Relaxed crystal structures

RbLaCdTe3 (Cmcm), relaxed in r2SCAN+rVV10:
{"group": "Cmcm", "cell": {"a": 4.642, "b": 15.898, "c": 12.172}, "sites": [["Rb", "4c", 0, 0.2498, 0.25], ["La", "4a", 0, 0, 0], ["Cd", "4c", 0, 0.5371, 0.25], ["Te", "4c", 0, 0.9278, 0.25], ["Te", "8f", 0, 0.3654, 0.5581]]}

CsLaTe4 (P4/nbm), relaxed in r2SCAN+rVV10:
{"group": "P4/nbm", "origin": 2, "cell": {"a": 7.017, "c": 9.541}, "sites": [["La", "2a", 0.25, 0.25, 0], ["Cs", "2b", 0.25, 0.25, 0.5], ["Te", "8m", 0.6093, 0.3907, 0.2031]]}

NaLaTe4 (P4/nbm), relaxed in r2SCAN+rVV10:
{"group": "P4/nbm", "origin": 2, "cell": {"a": 6.92, "c": 8.09}, "sites": [["La", "2a", 0.25, 0.25, 0], ["Na", "2b", 0.25, 0.25, 0.5], ["Te", "8m", 0.6076, 0.3924, 0.2458]]}

RbLaTe4 (P4/nbm), relaxed in r2SCAN+rVV10:
{"group": "P4/nbm", "origin": 2, "cell": {"a": 7.005, "c": 9.102}, "sites": [["La", "2a", 0.25, 0.25, 0], ["Rb", "2b", 0.25, 0.25, 0.5], ["Te", "8m", 0.6092, 0.3908, 0.2136]]}

LaTe2 (P21/c), relaxed in r2SCAN+rVV10:
{"group": "P2_1/c", "cell": {"a": 9.194, "b": 4.546, "c": 9.196, "beta": 90.07}, "sites": [["La", "4e", 0.2734, 0.7328, 0.1258], ["Te", "4e", 0.6334, 0.7456, 0.125], ["Te", "4e", 0.0007, 0.2106, 0.1229]]}

KLa2CuTe6 (C2/c), relaxed in r2SCAN+rVV10:
{"group": "C2/c", "cell": {"a": 7.701, "b": 23.758, "c": 7.708, "beta": 107.34}, "sites": [["K", "4c", 0.25, 0.25, 0], ["La", "4e", 0, 0.0728, 0.25], ["La", "4e", 0.5, 0.072, 0.75], ["Cu", "4e", 0.5, 0.0752, 0.25], ["Te", "8f", 0.2492, 0.0269, 1.0016], ["Te", "8f", 0.3603, 0.1602, 0.3878], ["Te", "8f", 0.1341, 0.1496, 0.6152]]}

TlLaTe4 (P4/nbm), relaxed in r2SCAN+rVV10:
{"group": "P4/nbm", "origin": 2, "cell": {"a": 6.98, "c": 8.573}, "sites": [["La", "2a", 0.25, 0.25, 0], ["Tl", "2b", 0.25, 0.25, 0.5], ["Te", "8m", 0.6089, 0.3911, 0.2282]]}

LaTe3 (Cmcm), relaxed in r2SCAN+rVV10:
{"group": "Cmcm", "cell": {"a": 4.431, "b": 26.628, "c": 4.384}, "sites": [["La", "4c", 0, 0.1693, 0.25], ["Te", "4c", 0, 0.9295, 0.25], ["Te", "4c", 0, 0.5709, 0.25], ["Te", "4c", 0, 0.2956, 0.25]]}
